Relaxed structures from a DFT study of a Ga vacancy near the interface of Al2O3 on GaN(0001)

They can include metastable forms and reference structures, such as a clean host or a free molecule. Learned potentials proposed many of the starting structures, and made any amorphous part.

A periodic cell (Al52Ga74H4N75O79, charge +2, net moment 1 μB), relaxed in r2SCAN:
284
Lattice="11.4785 0 0 -0.4415 11.47 0 -0.3313 -0.3754 23.6772" pbc="T T T"
N 7.857 5.5 0.042
N 0.794 10.094 0.04
N 8.74 2.464 0.113
N 2.525 4.009 0.09
N 10.952 4.79 0.13
N 6.537 0.181 0.23
N 0.336 1.696 0.192
N 4.746 6.267 0.165
N 6.959 8.558 0.151
N 3.904 9.37 0.19
N 1.683 7.067 0.254
N 10.043 7.836 0.297
N 9.152 10.895 0.285
Ga 5.157 1.49 0.669
Ga 2.158 2.199 0.699
Ga 7.352 3.74 0.667
Ga 4.311 4.475 0.749
Ga 2.545 10.633 0.735
Ga 8.298 0.74 0.841
Ga 10.473 3.014 0.763
Ga 1.223 5.248 0.795
Ga 9.571 6.005 0.793
Ga 6.551 6.754 0.761
Ga 3.483 7.578 0.806
Ga 0.341 8.364 0.823
Ga 5.669 9.837 0.815
Ga 10.964 11.345 0.784
Ga 8.679 9.091 0.871
N 5.181 1.455 2.668
N 2.109 2.214 2.68
N 10.499 2.982 2.724
N 7.389 3.737 2.677
N 4.303 4.502 2.722
N 1.225 5.272 2.745
N 9.604 6.017 2.748
N 6.524 6.798 2.728
N 2.541 10.637 2.708
N 10.95 11.391 2.735
N 8.284 0.707 2.776
N 3.438 7.575 2.752
N 0.351 8.341 2.77
N 8.713 9.107 2.798
N 5.647 9.871 2.759
Ga 3.431 0.95 3.333
Ga 0.351 1.711 3.346
Ga 5.635 3.226 3.326
Ga 7.828 5.507 3.343
Ga 4.76 6.285 3.346
Ga 10.04 7.809 3.345
Ga 3.871 9.371 3.35
Ga 6.505 0.201 3.354
Ga 8.722 2.498 3.359
Ga 2.546 3.987 3.353
Ga 10.939 4.759 3.369
Ga 1.677 7.052 3.366
Ga 6.948 8.578 3.384
Ga 0.795 10.132 3.371
Ga 9.175 10.899 3.373
N 6.516 0.205 5.315
N 3.419 0.953 5.31
N 0.345 1.71 5.323
N 8.737 2.489 5.329
N 5.631 3.239 5.301
N 2.533 3.998 5.334
N 10.942 4.762 5.341
N 7.828 5.527 5.304
N 4.752 6.307 5.316
N 1.667 7.053 5.332
N 10.028 7.811 5.299
N 6.955 8.6 5.335
N 3.871 9.375 5.317
N 0.783 10.128 5.332
N 9.182 10.901 5.336
Ga 8.286 0.7 5.944
Ga 5.183 1.463 5.942
Ga 7.395 3.752 5.938
Ga 4.311 4.519 5.918
Ga 9.589 6.027 5.921
Ga 6.522 6.812 5.941
Ga 3.437 7.592 5.923
Ga 0.309 8.328 5.863
Ga 8.73 9.111 5.928
Ga 5.642 9.892 5.935
Ga 2.552 10.643 5.94
Ga 11.384 -0.065 5.955
Ga 2.1 2.216 5.967
Ga 10.503 2.977 5.963
Ga 1.219 5.276 5.96
N 0.271 8.315 7.806
N 8.304 0.692 7.913
N 5.164 1.465 7.906
N 10.523 2.97 7.946
N 7.398 3.756 7.898
N 4.301 4.543 7.878
N 9.58 6.016 7.88
N 6.524 6.839 7.902
N 3.417 7.62 7.907
N 8.753 9.122 7.888
N 5.658 9.917 7.889
N 2.539 10.632 7.925
N -0.065 -0.083 7.96
N 2.09 2.225 7.954
N 1.208 5.304 8.001
Ga 1.624 7.136 8.413
Ga 0.774 10.041 8.42
Ga 6.522 0.234 8.545
Ga 8.729 2.481 8.515
Ga 5.621 3.257 8.495
Ga 2.571 4.008 8.53
Ga 10.881 4.775 8.547
Ga 7.822 5.543 8.548
Ga 4.751 6.33 8.489
Ga 10.025 7.792 8.48
Ga 6.983 8.641 8.503
Ga 3.92 9.406 8.528
Ga 9.192 10.892 8.549
Ga 3.413 0.945 8.574
Ga 0.347 1.69 8.621
N 1.745 8.099 10.307
N 1.392 9.29 10.312
N 5.602 3.29 10.423
N 4.735 6.376 10.426
N 9.849 7.681 10.408
N 7.039 8.693 10.44
N 6.519 0.315 10.51
N 3.376 0.904 10.545
N 8.727 2.493 10.457
N 2.607 3.996 10.515
N 10.834 4.774 10.548
N 7.797 5.551 10.519
N 4.051 9.475 10.475
N 9.244 10.9 10.512
N 0.34 1.669 10.652
Ga 7.364 3.744 11.054
Ga 4.389 4.605 11.107
Ga 1.112 4.901 11.115
Ga 6.524 6.907 11.08
Ga 8.808 9.133 11.123
Ga 5.772 9.987 11.105
Ga 8.276 0.734 11.168
Ga 5.151 1.557 11.177
Ga 10.415 2.952 11.171
Ga 3.626 7.756 11.16
Ga 2.146 2.177 11.268
Ga 2.713 10.595 11.282
Ga 9.507 6.023 11.351
Ga 11.185 0.04 11.487
H 8.473 0.629 12.689
O 6.631 7.417 12.834
O 4.764 1.985 12.925
O 7.303 3.355 12.861
O 4.786 4.808 12.928
O 1.11 5.038 12.888
O 3.907 7.548 12.932
O 9.137 8.954 12.916
O 5.407 10.011 12.906
O -0.104 10.707 12.962
O 1.826 2.478 13.07
O 10.371 3.01 13.079
O 2.63 10.845 13.111
O 9.025 6.099 13.16
O 0.221 7.805 13.452
Al 8.193 7.684 13.706
Al 5.601 3.319 13.77
Al 8.684 2.903 13.92
Al 0.464 3.594 13.885
Al 5.367 8.388 13.859
Al 4.052 6.086 13.954
Al 4.227 10.87 13.974
Al 0.848 6.369 14.066
Al 10.671 9.127 14.064
Al 1.184 11.209 14.333
Al 2.848 2.436 14.563
O 8.647 1.307 14.73
O 2.479 6.14 14.798
O -0.293 5.139 14.855
O 6.998 8.624 14.87
O 5.522 0.508 15.012
O 4.146 3.607 15.012
Al 9.323 5.717 14.971
O 4.303 9.42 15.002
O 0.372 0.852 15.065
O 5.131 6.875 15.061
O 9.556 7.589 15.135
O 3.019 0.771 15.227
O 6.679 2.966 15.217
O 8.972 3.995 15.215
O 9.486 10.227 15.174
O 0.742 9.75 15.266
Al 10.133 0.487 15.371
O 1.382 3.152 15.403
Al 7.033 1.16 15.606
O 7.517 5.913 15.703
Al 8.012 9.632 15.952
Al 6.529 7.321 16.168
Al 7.455 4.199 16.334
Al 4.503 0.847 16.526
Al 2.431 6.486 16.538
O 7.288 11.093 16.549
Al 0.622 1.954 16.64
Al -0.162 5.03 16.666
Al 4.074 9.151 16.691
Al 4.346 3.966 16.754
O 2.577 8.221 16.833
O 10.336 1.396 16.851
O 0.746 6.467 16.854
Al 0.988 9.146 16.894
O 9.734 5.804 16.972
Al 9.613 7.59 17.057
O 7.969 8.282 17.117
O 6.162 1.427 17.213
O 3.819 2.368 17.291
O 5.923 4.5 17.396
O 3.237 5.212 17.443
O 5.323 8.037 17.367
O 10.777 8.888 17.424
O -0.038 3.513 17.525
O 3.974 10.756 17.464
O 8.512 3.798 17.797
Al 9.589 2.446 18.037
Al 7.167 0.356 18.086
O 1.515 1.357 18.086
O 1.562 9.856 18.485
Al 9.061 5.34 18.715
O 8.507 1.182 18.765
Al 3.317 2.322 18.99
O 9.699 7.212 19
Al 5.069 7.67 19.087
Al 10.278 9.306 19.112
Al 1.534 -0.022 19.212
Al 5.891 4.634 19.228
O 5.911 10.783 19.246
O -0.626 11.014 19.312
Al 0.31 3.46 19.414
O 2.129 3.663 19.352
Al 2.922 5.314 19.39
O 4.644 6.005 19.447
O 1.67 6.64 19.447
O 3.744 8.813 19.425
O 8.686 10.115 19.356
Al 4.095 10.654 19.372
O 10.578 2.179 19.523
O 10.716 4.955 19.452
O 3.395 0.606 19.607
Al 9.867 0.492 19.693
O 4.807 3.265 19.683
O 7.536 5.206 19.716
Al 1.94 8.444 19.656
Al -0.195 6.664 19.824
O 6.503 8.084 19.945
Al 7.118 9.676 19.866
O 0.11 8.499 20.08
O 1.579 -0.278 21.143
O 0.535 3.622 21.326
O 3.034 5.134 21.309
O 3.978 10.623 21.33
O 9.322 0.627 21.421
O 6.728 2.079 21.355
O 5.804 4.767 21.532
O 2.035 8.648 21.476
O 3.401 2.287 21.561
Al 5.237 2.935 21.564
O 8.962 3.856 21.585
O 10.782 6.317 21.563
O 7.239 9.756 21.637
Al 3.163 0.459 21.678
Al 7.602 5.131 21.653
O 8.021 6.919 21.735
O 4.826 7.644 21.745
O 10.027 9.263 21.749
Al 0.471 9.594 21.764
Al 8.347 2.131 21.896
Al 2.232 3.64 21.878
Al 10.605 4.519 21.923
Al 6.63 8.068 21.887
Al 4.475 5.896 21.974
Al 3.662 9.004 22.01
Al 9.628 7.527 22.144
Al 8.761 10.476 22.142
H -0.015 1.303 22.847
H 6.241 -0.22 22.886
H 1.348 6.717 22.91
N 3.091 0.517 23.657
N 5.257 2.87 23.657

A periodic cell (Al52Ga74H4N75O79, charge +3), relaxed in r2SCAN:
284
Lattice="11.4785 0 0 -0.4415 11.47 0 -0.3313 -0.3754 23.6772" pbc="T T T"
N 8.739 2.463 0.112
N 2.528 4.009 0.085
N 10.951 4.792 0.133
N 7.861 5.501 0.05
N 0.795 10.092 0.05
N 6.54 0.178 0.23
N 0.336 1.693 0.191
N 4.751 6.266 0.167
N 6.964 8.557 0.159
N 3.906 9.369 0.191
N 1.683 7.068 0.26
N 10.046 7.836 0.307
N 9.153 10.892 0.299
Ga 5.162 1.489 0.66
Ga 2.16 2.198 0.686
Ga 7.354 3.74 0.663
Ga 4.315 4.471 0.741
Ga 2.548 10.632 0.733
Ga 8.297 0.741 0.84
Ga 10.472 3.013 0.756
Ga 1.226 5.244 0.786
Ga 9.574 6.008 0.799
Ga 6.554 6.753 0.761
Ga 3.488 7.576 0.8
Ga 0.343 8.363 0.83
Ga 5.671 9.835 0.811
Ga 10.967 11.345 0.787
Ga 8.682 9.087 0.882
N 5.191 1.451 2.665
N 2.114 2.211 2.669
N 10.502 2.98 2.72
N 7.399 3.737 2.679
N 4.312 4.497 2.716
N 1.232 5.266 2.74
N 6.533 6.795 2.734
N 3.447 7.568 2.75
N 2.546 10.632 2.714
N 10.956 11.388 2.745
N 8.285 0.707 2.779
N 9.615 6.024 2.769
N 0.358 8.338 2.788
N 8.725 9.099 2.823
N 5.653 9.867 2.761
Ga 3.438 0.953 3.314
Ga 0.358 1.716 3.335
Ga 5.645 3.223 3.317
Ga 2.556 3.981 3.338
Ga 7.836 5.503 3.338
Ga 4.769 6.276 3.339
Ga 3.877 9.362 3.341
Ga 6.508 0.196 3.352
Ga 8.728 2.497 3.357
Ga 10.949 4.752 3.359
Ga 1.689 7.04 3.353
Ga 10.057 7.81 3.368
Ga 6.949 8.574 3.382
Ga 0.802 10.131 3.373
Ga 9.175 10.904 3.362
N 6.518 0.191 5.321
N 3.43 0.959 5.291
N 0.352 1.717 5.314
N 8.745 2.486 5.335
N 5.65 3.235 5.296
N 2.548 3.988 5.315
N 10.953 4.753 5.336
N 7.846 5.524 5.311
N 4.772 6.295 5.312
N 1.689 7.032 5.323
N 6.96 8.596 5.347
N 3.875 9.357 5.314
N 9.176 10.908 5.333
N 10.065 7.82 5.381
N 0.791 10.129 5.358
Ga 11.373 -0.046 5.927
Ga 8.279 0.706 5.945
Ga 5.19 1.465 5.928
Ga 7.405 3.748 5.94
Ga 4.32 4.505 5.908
Ga 9.606 5.997 5.902
Ga 6.535 6.801 5.938
Ga 3.452 7.566 5.917
Ga 0.393 8.316 5.87
Ga 8.719 9.134 5.901
Ga 5.633 9.882 5.94
Ga 2.583 10.655 5.905
Ga 2.111 2.214 5.956
Ga 10.51 2.975 5.968
Ga 1.236 5.254 5.953
N -0.093 -0.063 7.929
N 8.29 0.688 7.921
N 5.171 1.464 7.89
N 2.097 2.209 7.939
N 7.422 3.767 7.91
N 4.315 4.521 7.863
N 9.618 6.028 7.918
N 6.561 6.828 7.905
N 3.442 7.569 7.894
N 0.407 8.303 7.915
N 8.756 9.134 7.921
N 5.626 9.887 7.909
N 2.569 10.65 7.892
N 10.524 2.979 7.957
N 1.221 5.253 7.951
Ga 10.076 7.822 8.16
Ga 0.81 10.13 8.288
Ga 6.499 0.216 8.532
Ga 8.737 2.477 8.528
Ga 5.636 3.248 8.483
Ga 2.587 3.981 8.549
Ga 4.789 6.292 8.481
Ga 6.966 8.627 8.5
Ga 3.862 9.354 8.514
Ga 3.427 0.957 8.573
Ga 0.356 1.701 8.617
Ga 10.923 4.769 8.585
Ga 7.85 5.546 8.565
Ga 1.731 7.003 8.551
Ga 9.185 10.92 8.569
N 5.625 3.26 10.411
N 4.801 6.319 10.405
N 6.955 8.69 10.445
N 6.448 0.247 10.486
N 3.353 0.914 10.54
N 8.75 2.498 10.476
N 2.599 4.004 10.511
N 7.856 5.577 10.547
N 3.768 9.323 10.467
N 0.728 9.93 10.487
N 9.211 10.942 10.539
N 0.347 1.669 10.635
N 10.924 4.831 10.572
N 10.738 8.112 10.657
N 0.026 8.961 10.654
Ga 7.36 3.724 11.05
Ga 1.322 5.39 11.023
Ga 4.382 4.559 11.084
Ga 6.504 6.877 11.112
Ga 3.425 7.501 11.086
Ga 5.553 9.928 11.059
Ga 8.2 0.764 11.174
Ga 5.131 1.538 11.165
Ga 2.13 2.263 11.248
Ga 10.492 2.975 11.157
Ga 8.483 9.39 11.288
Ga 2.662 10.636 11.288
Ga 11.241 0.033 11.474
Ga 9.5 5.703 11.511
H 8.284 0.546 12.694
O 1.1 5.084 12.828
O 6.612 7.415 12.844
O 4.801 1.929 12.925
O 7.32 3.37 12.858
O 4.792 4.772 12.911
O 3.874 7.476 12.866
O 9.105 8.862 12.866
O 5.285 10.002 12.865
O -0.216 10.735 13.046
O 1.829 2.488 13.066
O 10.373 3.059 13.062
O 2.54 10.829 13.096
O 9.01 6.06 13.21
O 0.202 7.826 13.445
Al 5.599 3.295 13.763
Al 0.498 3.647 13.833
Al 8.149 7.645 13.752
Al 5.287 8.385 13.837
Al 8.696 2.913 13.928
Al 4.034 6.047 13.935
Al 0.858 6.383 14.032
Al 4.144 10.913 13.989
Al 10.663 9.125 14.123
Al 1.135 11.194 14.349
Al 2.826 2.424 14.572
O 8.661 1.304 14.703
O -0.28 5.166 14.849
O 2.47 6.134 14.799
O 6.959 8.64 14.863
O 5.547 0.478 15.019
O 4.142 3.59 14.999
Al 9.343 5.716 15.029
O 5.102 6.877 15.035
O 4.24 9.424 14.981
O 0.384 0.839 15.129
O 9.54 7.607 15.126
O 3.056 0.734 15.178
O 6.688 2.959 15.204
O 8.977 3.997 15.23
O 9.451 10.222 15.156
O 0.712 9.727 15.281
Al 10.131 0.484 15.382
O 1.367 3.157 15.39
Al 7.048 1.156 15.599
O 7.509 5.927 15.677
Al 7.984 9.633 15.956
Al 6.496 7.323 16.156
Al 7.446 4.203 16.327
Al 4.528 0.844 16.527
Al 2.429 6.489 16.537
O 7.306 11.11 16.559
Al 0.603 1.973 16.653
Al 4.335 3.962 16.745
Al -0.139 5.042 16.663
Al 4.057 9.159 16.681
O 2.572 8.222 16.838
O 10.309 1.417 16.853
O 0.745 6.492 16.874
Al 0.974 9.12 16.908
O 9.739 5.813 16.955
Al 9.591 7.598 17.084
O 7.943 8.276 17.109
O 6.171 1.439 17.208
O 3.812 2.357 17.272
O 5.915 4.507 17.377
O 3.228 5.205 17.436
O 5.303 8.038 17.355
O 10.751 8.9 17.429
O -0.03 3.53 17.529
O 3.977 10.759 17.463
O 8.502 3.814 17.796
Al 9.568 2.456 18.048
Al 7.166 0.369 18.094
O 1.515 1.375 18.096
O 1.55 9.853 18.487
Al 9.054 5.344 18.723
O 8.496 1.196 18.787
Al 3.295 2.317 18.97
O 9.683 7.199 18.995
Al 5.065 7.676 19.081
Al 10.28 9.331 19.118
Al 1.536 -0.018 19.213
Al 5.884 4.635 19.215
O 5.909 10.789 19.247
O -0.627 11.033 19.315
Al 0.306 3.466 19.417
O 2.126 3.667 19.358
Al 2.921 5.316 19.392
O 4.642 6.009 19.438
O 3.74 8.815 19.431
O 8.684 10.124 19.362
Al 4.095 10.655 19.375
O 10.571 2.191 19.524
O 10.708 4.957 19.456
O 1.666 6.641 19.454
O 3.391 0.604 19.605
Al 9.864 0.504 19.702
O 4.798 3.266 19.667
O 7.526 5.208 19.715
Al 1.936 8.443 19.66
Al -0.201 6.666 19.825
O 6.498 8.091 19.943
Al 7.115 9.684 19.871
O 0.1 8.499 20.079
O 1.578 -0.279 21.148
O 0.532 3.625 21.329
O 3.035 5.137 21.309
O 3.978 10.625 21.331
O 9.325 0.629 21.432
O 6.724 2.077 21.351
O 5.802 4.764 21.535
O 2.029 8.648 21.48
O 3.404 2.286 21.563
Al 5.234 2.934 21.551
O 8.957 3.859 21.587
Al 7.598 5.132 21.649
O 10.779 6.32 21.566
O 7.24 9.757 21.643
Al 3.164 0.459 21.676
O 8.02 6.92 21.739
O 4.828 7.644 21.75
O 10.029 9.266 21.76
Al 0.47 9.596 21.77
Al 8.343 2.132 21.894
Al 2.233 3.641 21.869
Al 10.601 4.522 21.922
Al 6.63 8.069 21.887
Al 4.476 5.896 21.974
Al 3.66 9.004 22.006
Al 9.627 7.529 22.15
Al 8.761 10.477 22.151
H -0.019 1.296 22.846
H 6.245 -0.225 22.885
H 1.344 6.724 22.916
N 3.094 0.514 23.658
N 5.261 2.868 23.657

A periodic cell (Al52Ga74H4N75O79, charge +3), relaxed in r2SCAN:
284
Lattice="11.4785 0 0 -0.4415 11.47 0 -0.3313 -0.3754 23.6772" pbc="T T T"
N 7.857 5.504 0.049
N 0.794 10.098 0.047
N 8.737 2.468 0.111
N 2.526 4.013 0.086
N 10.949 4.796 0.129
N 6.536 0.183 0.228
N 0.334 1.699 0.19
N 4.748 6.27 0.164
N 6.96 8.56 0.157
N 3.904 9.375 0.193
N 1.682 7.072 0.258
N 10.044 7.84 0.304
N 9.151 10.896 0.295
Ga 5.159 1.494 0.661
Ga 2.158 2.203 0.685
Ga 7.352 3.745 0.662
Ga 4.312 4.478 0.742
Ga 2.546 10.638 0.731
Ga 8.294 0.746 0.835
Ga 10.469 3.019 0.752
Ga 1.222 5.249 0.784
Ga 9.571 6.01 0.792
Ga 6.551 6.757 0.76
Ga 3.486 7.58 0.797
Ga 0.341 8.369 0.826
Ga 5.67 9.84 0.81
Ga 10.964 11.35 0.781
Ga 8.678 9.091 0.873
N 5.187 1.462 2.666
N 2.112 2.221 2.668
N 10.496 2.99 2.717
N 7.393 3.746 2.679
N 4.307 4.507 2.718
N 1.225 5.273 2.738
N 6.527 6.802 2.735
N 3.443 7.577 2.748
N 2.545 10.643 2.717
N 10.951 11.398 2.743
N 8.279 0.715 2.774
N 9.607 6.027 2.757
N 0.354 8.348 2.786
N 8.715 9.108 2.811
N 5.649 9.875 2.76
Ga 3.436 0.966 3.314
Ga 0.354 1.729 3.325
Ga 5.64 3.235 3.32
Ga 2.551 3.992 3.339
Ga 7.832 5.513 3.341
Ga 4.764 6.286 3.342
Ga 1.686 7.047 3.348
Ga 10.044 7.814 3.346
Ga 3.876 9.37 3.337
Ga 6.503 0.205 3.351
Ga 8.722 2.505 3.352
Ga 10.94 4.763 3.359
Ga 6.945 8.581 3.382
Ga 0.798 10.142 3.364
Ga 9.166 10.909 3.352
N 6.51 0.203 5.322
N 3.429 0.979 5.297
N 0.35 1.738 5.303
N 8.736 2.495 5.328
N 5.642 3.253 5.301
N 2.541 4.004 5.318
N 10.941 4.768 5.337
N 7.84 5.538 5.315
N 4.759 6.312 5.316
N 1.682 7.042 5.317
N 10.042 7.824 5.335
N 6.955 8.605 5.348
N 3.876 9.37 5.314
N 9.167 10.913 5.323
N 0.789 10.145 5.364
Ga 0.353 8.314 5.822
Ga 11.356 -0.019 5.893
Ga 8.274 0.715 5.94
Ga 5.192 1.483 5.935
Ga 7.403 3.761 5.941
Ga 4.312 4.524 5.917
Ga 9.599 6.02 5.914
Ga 6.524 6.811 5.943
Ga 3.441 7.584 5.92
Ga 8.721 9.132 5.899
Ga 5.637 9.893 5.943
Ga 2.593 10.673 5.886
Ga 2.104 2.233 5.959
Ga 10.499 2.987 5.961
Ga 1.224 5.265 5.955
N 0.355 8.331 7.83
N -0.094 -0.038 7.91
N 8.29 0.692 7.913
N 5.177 1.485 7.901
N 2.092 2.237 7.945
N 10.513 2.972 7.94
N 7.422 3.778 7.906
N 4.302 4.548 7.876
N 9.613 6.049 7.925
N 6.534 6.837 7.909
N 3.409 7.608 7.905
N 8.756 9.142 7.905
N 5.628 9.899 7.916
N 2.563 10.674 7.905
N 1.202 5.285 7.958
Ga 0.789 10.134 8.105
Ga 10.061 7.84 8.27
Ga 6.507 0.228 8.538
Ga 8.727 2.479 8.532
Ga 5.637 3.281 8.49
Ga 4.755 6.328 8.498
Ga 1.664 7.072 8.468
Ga 6.972 8.631 8.502
Ga 3.865 9.385 8.524
Ga 3.427 0.991 8.568
Ga 0.354 1.716 8.621
Ga 2.57 4.019 8.555
Ga 10.901 4.755 8.58
Ga 7.839 5.56 8.57
Ga 9.191 10.925 8.55
N 5.638 3.333 10.416
N 4.708 6.402 10.428
N 7.073 8.676 10.439
N 6.476 0.257 10.498
N 3.393 0.996 10.537
N 8.721 2.455 10.475
N 2.571 4.055 10.525
N 10.852 4.693 10.549
N 7.868 5.605 10.537
N 3.824 9.402 10.481
N 9.279 10.894 10.503
N 0.364 1.651 10.637
N 1.381 7.129 10.572
N 0.29 8.053 10.603
N 10.562 7.683 10.699
Ga 7.403 3.772 11.064
Ga 4.365 4.612 11.096
Ga 1.137 5.224 11.075
Ga 6.502 6.888 11.091
Ga 8.836 9.162 11.125
Ga 5.709 9.919 11.08
Ga 8.245 0.703 11.176
Ga 5.204 1.609 11.167
Ga 10.44 2.927 11.17
Ga 3.396 7.654 11.158
Ga 2.13 2.289 11.265
Ga 9.607 5.927 11.401
Ga 2.903 10.782 11.356
Ga 11.23 0.04 11.482
H 8.388 0.512 12.693
O 6.604 7.406 12.831
O 4.827 1.951 12.918
O 7.319 3.369 12.863
O 4.784 4.788 12.918
O 1.072 5.023 12.879
O 3.842 7.494 12.913
O 9.154 8.867 12.871
O 5.317 9.976 12.866
O -0.098 10.692 12.958
O 1.835 2.464 13.085
O 10.368 2.986 13.079
O 2.619 10.86 13.133
O 9.028 6.071 13.165
O 0.238 7.792 13.508
Al 8.167 7.648 13.711
Al 5.605 3.313 13.769
Al 5.314 8.352 13.847
Al 8.693 2.903 13.923
Al 0.464 3.593 13.863
Al 4.024 6.043 13.959
Al 4.215 10.864 14.011
Al 0.85 6.334 14.077
Al 10.675 9.089 14.112
Al 1.156 11.218 14.35
Al 2.819 2.439 14.603
O 8.636 1.3 14.71
O 2.467 6.098 14.826
O -0.306 5.133 14.871
O 6.975 8.622 14.85
O 5.527 0.491 15.027
O 4.137 3.605 15.008
Al 9.329 5.708 14.989
O 5.113 6.86 15.041
O 4.283 9.4 15.002
O 0.349 0.85 15.068
O 9.545 7.594 15.128
O 9.462 10.215 15.134
O 3.016 0.764 15.233
O 6.67 2.962 15.219
O 8.968 3.987 15.226
O 0.725 9.758 15.279
Al 10.11 0.477 15.37
O 1.354 3.149 15.412
Al 7.034 1.162 15.609
O 7.509 5.914 15.672
Al 7.994 9.623 15.939
Al 6.511 7.313 16.156
Al 7.451 4.199 16.333
Al 4.505 0.843 16.54
O 7.301 11.096 16.547
Al 0.594 1.948 16.647
Al 2.413 6.472 16.559
Al -0.175 5.016 16.677
Al 4.057 9.139 16.698
Al 4.345 3.967 16.755
O 2.558 8.212 16.833
O 10.31 1.383 16.854
O 0.734 6.446 16.896
Al 0.979 9.147 16.904
O 9.716 5.804 16.968
Al 9.598 7.589 17.068
O 7.95 8.274 17.104
O 6.162 1.423 17.218
O 3.816 2.367 17.288
O 5.922 4.511 17.39
O 5.308 8.02 17.36
O 10.762 8.892 17.42
O -0.066 3.499 17.536
O 3.237 5.205 17.456
O 3.969 10.748 17.463
O 8.501 3.797 17.802
Al 9.582 2.446 18.044
Al 7.171 0.352 18.089
O 1.505 1.353 18.08
O 1.557 9.854 18.489
Al 9.053 5.338 18.72
O 8.5 1.184 18.779
Al 3.313 2.324 18.988
O 9.692 7.209 18.998
Al 5.068 7.668 19.087
Al 10.274 9.309 19.113
Al 1.529 -0.021 19.212
Al 5.889 4.637 19.224
O 5.908 10.778 19.243
O -0.629 11.014 19.317
Al 0.301 3.455 19.422
O 2.122 3.658 19.359
Al 2.92 5.31 19.396
O 3.741 8.81 19.425
O 8.682 10.114 19.36
Al 4.093 10.652 19.373
O 10.572 2.175 19.533
O 10.709 4.953 19.457
O 4.644 6.006 19.458
O 1.67 6.639 19.458
O 3.391 0.607 19.604
Al 9.863 0.49 19.698
O 4.803 3.269 19.679
O 7.53 5.21 19.719
Al 1.937 8.441 19.66
Al -0.197 6.663 19.821
O 6.501 8.084 19.947
Al 7.114 9.677 19.87
O 0.105 8.498 20.08
O 1.577 -0.275 21.146
O 0.529 3.62 21.332
O 3.033 5.133 21.312
O 3.977 10.625 21.329
O 9.32 0.626 21.429
O 6.722 2.074 21.356
O 5.804 4.765 21.539
O 2.031 8.651 21.481
O 3.403 2.287 21.562
Al 5.235 2.936 21.559
O 8.956 3.859 21.587
O 10.781 6.32 21.564
O 7.237 9.756 21.643
Al 3.163 0.46 21.673
Al 7.6 5.133 21.651
O 8.021 6.921 21.742
O 4.825 7.647 21.751
O 10.028 9.266 21.759
Al 0.469 9.597 21.763
Al 8.343 2.131 21.89
Al 2.23 3.64 21.871
Al 10.6 4.523 21.918
Al 6.629 8.068 21.888
Al 4.475 5.898 21.967
Al 3.66 9.007 22.008
Al 9.629 7.529 22.146
Al 8.758 10.476 22.147
H -0.02 1.302 22.846
H 6.239 -0.219 22.883
H 1.342 6.728 22.914
N 3.092 0.519 23.657
N 5.258 2.873 23.659
